Relaxed crystal structures

Ti7Al (P-6m2), relaxed in r2SCAN:
{"group": "P-6m2", "cell": {"a": 5.823, "c": 4.632}, "sites": [["Ti", "3j", 0.4978, 0.5022, 0], ["Ti", "3k", 0.8361, 0.1639, 0.5], ["Al", "1a", 0, 0, 0], ["Ti", "1d", "1/3", "2/3", 0.5]]}

TiRu (P-6m2), no spin, relaxed in r2SCAN:
{"group": "P-6m2", "cell": {"a": 2.771, "c": 13.55}, "sites": [["Ti", "1a", 0, 0, 0], ["Ti", "2h", "1/3", "2/3", 0.1777], ["Ru", "2g", 0, 0, 0.3473], ["Ru", "1d", "1/3", "2/3", 0.5]]}

TiRu (Pm-3m), no spin, relaxed in r2SCAN:
{"group": "Pm-3m", "cell": {"a": 3.066}, "sites": [["Ti", "1a", 0, 0, 0], ["Ru", "1b", 0.5, 0.5, 0.5]]}

Ti6AlGe (P-6m2), relaxed in r2SCAN:
{"group": "P-6m2", "cell": {"a": 5.707, "c": 4.605}, "sites": [["Ti", "3j", 0.4954, 0.5046, 0], ["Ti", "3k", 0.8365, 0.1635, 0.5], ["Al", "1a", 0, 0, 0], ["Ge", "1d", "1/3", "2/3", 0.5]]}
